Tetragonal Cu2Ag2Zn from first principles

This crystal was derived from Pd2Au2Zn (I4/mmm; itself a constructed crystal) by replacing Au by Ag, then replacing Pd by Cu.

How was it computed?
The geometry is from r2SCAN (our DFT code, 500 eV cutoff) under symmetry constraints. Values from PBEsol (our DFT code) and the machine-learned potential PET-OMat-S follow a separate relaxation.

Computing times, on virtual CPUs of a shared AMD EPYC server
Method | k-points | One run
r2SCAN (our DFT code) | 12×12×12 | 54 s on 1 CPU
PBEsol (our DFT code) | 12×12×12 | 39 s on 1 CPU
LAK (VASP) | 12×12×12 | not given
PET-OMat-S | n/a | under 1 s on 1 CPU
One run is the wall time to compute the 5-atom cell from scratch, at fixed geometry with those k-points, plus any analysis of its bands, orbitals and charges, which differs between methods.

The density of states is a broadened average over interpolated bands, and can be 20% or more from the value at the Fermi level itself.

Where are the atoms?
data_Cu2Ag2Zn
_symmetry_space_group_name_H-M 'I4/mmm'
_symmetry_Int_Tables_number 139
_cell_length_a 2.855
_cell_length_b 2.855
_cell_length_c 17.405
_cell_angle_alpha 90
_cell_angle_beta 90
_cell_angle_gamma 90
loop_
_atom_site_label
_atom_site_fract_x
_atom_site_fract_y
_atom_site_fract_z
Zn1 0 0 0
Cu1 0 0 0.4138
Ag1 0 0 0.1896

What is known of its stability?
At 0 K, r2SCAN finds no imaginary vibration at the zone centre, though PET-OMat-S finds a vibration that is very soft or unstable.

What does the calculation predict?
Property | r2SCAN | PBEsol | PET-OMat-S
Formation energy (eV/atom) | 0.008 | −0.002 | −0.002
Volume per atom (Å³) | 14.18 | 13.87 | 14.67
Bulk modulus (GPa) | n/a | 133 | 106
Density of states at E_F (states/eV per atom) | 0.27 | 0.28 | n/a
Highest phonon at Γ (cm⁻¹) | 210 | 216 | 198

It has no band gap in r2SCAN. The hybrid HSE06 in our DFT code has no result, as its relaxation didn't settle in 14 steps.